Relaxed structures: In0.125Ga0.875As/In0.0625Al0.9375As on In0.125Ga0.875As(001)

Each layer is strained to the substrate's lattice, and an alloy is one quasirandom cell.

A superlattice of the two layers (Al22As48Ga20In6), relaxed in r2SCAN:
96
Lattice="8.0681 0 0 0 8.0681 0 0 0 34.1511" pbc="T T T"
Ga 0.023 4.06 0.695
Ga 4.014 4.055 0.749
Ga 4.007 8.048 0.711
In 0.024 8.053 0.685
As 6.066 4.13 2.077
As 5.962 7.971 2.141
As 2.1 0.002 2.237
As 2.006 4.038 2.172
Ga 2.029 2.033 3.612
In 6.043 2.033 3.592
Ga 2.027 6.041 3.609
Ga 6.041 6.037 3.598
As 4.036 6.038 5.023
As 8.066 6.053 5.007
As 0.088 2.016 5.085
As 3.949 2.026 5.102
Ga 0.015 4.05 6.446
Ga 4.022 4.049 6.447
Ga 0.014 8.053 6.447
Ga 4.021 8.051 6.449
As 6.054 0 7.843
As 2.03 4.048 7.848
As 6.04 4.034 7.826
As 2.015 8.056 7.864
Ga 2.03 2.028 9.245
Ga 6.04 2.028 9.243
Ga 2.029 6.041 9.244
Ga 6.039 6.041 9.241
As 0.001 2.1 10.616
As 0.011 5.97 10.595
As 4.034 2.004 10.678
As 4.021 6.062 10.656
Ga 4.022 4.046 12.048
Ga 0.02 4.049 12.084
In 0.02 8.056 12.119
Ga 4.017 8.052 12.102
As 6.033 4.116 13.426
As 2.046 4.033 13.506
As 2.119 0.004 13.642
As 5.951 7.974 13.563
Ga 2.069 2.059 14.985
In 6.012 2.054 14.992
Ga 2.06 6.012 14.975
Ga 6.006 6.002 14.972
As 8.067 5.946 16.312
As 0.104 2.117 16.41
As 4.033 6.021 16.454
As 3.941 2.034 16.551
Al 0.023 4.055 17.863
Al 4.016 4.05 17.916
In 0.019 8.04 17.85
Al 4.014 8.042 17.874
As 6.066 4.037 19.276
As 2.005 4.059 19.32
As 5.96 8.064 19.345
As 2.109 8.047 19.388
Al 2.026 2.031 20.718
Al 6.042 2.03 20.707
Al 6.042 6.038 20.715
Al 2.026 6.039 20.76
As 4.037 2.028 22.124
As 8.065 2.016 22.109
As 4.046 6.041 22.142
As 8.057 6.053 22.126
Al 4.038 0.004 23.525
Al 8.064 0.004 23.524
Al 4.037 4.031 23.525
Al 8.064 4.031 23.523
As 2.015 0.001 24.929
As 6.052 0.002 24.934
As 2.026 4.034 24.914
As 6.041 4.033 24.92
Al 2.03 2.026 26.323
Al 6.037 2.026 26.324
Al 2.03 6.043 26.324
Al 6.037 6.043 26.325
As 4.035 2.005 27.747
As 8.066 2.109 27.68
As 8.067 5.961 27.685
As 4.034 6.065 27.753
Al 4.036 4.031 29.132
Al 4.036 0.005 29.183
In 8.062 0.004 29.197
Al 8.063 4.031 29.174
As 2.039 4.024 30.548
As 6.025 4.032 30.565
As 2.12 0.013 30.688
As 5.944 0.005 30.705
Al 2.053 2.06 32.028
Al 6.011 2.06 32.037
Al 2.051 6.012 31.982
Al 6.009 6.012 32.024
As 0.017 5.956 33.316
As 0.002 2.12 33.36
As 4.028 2.04 33.494
As 4.006 6.027 33.45
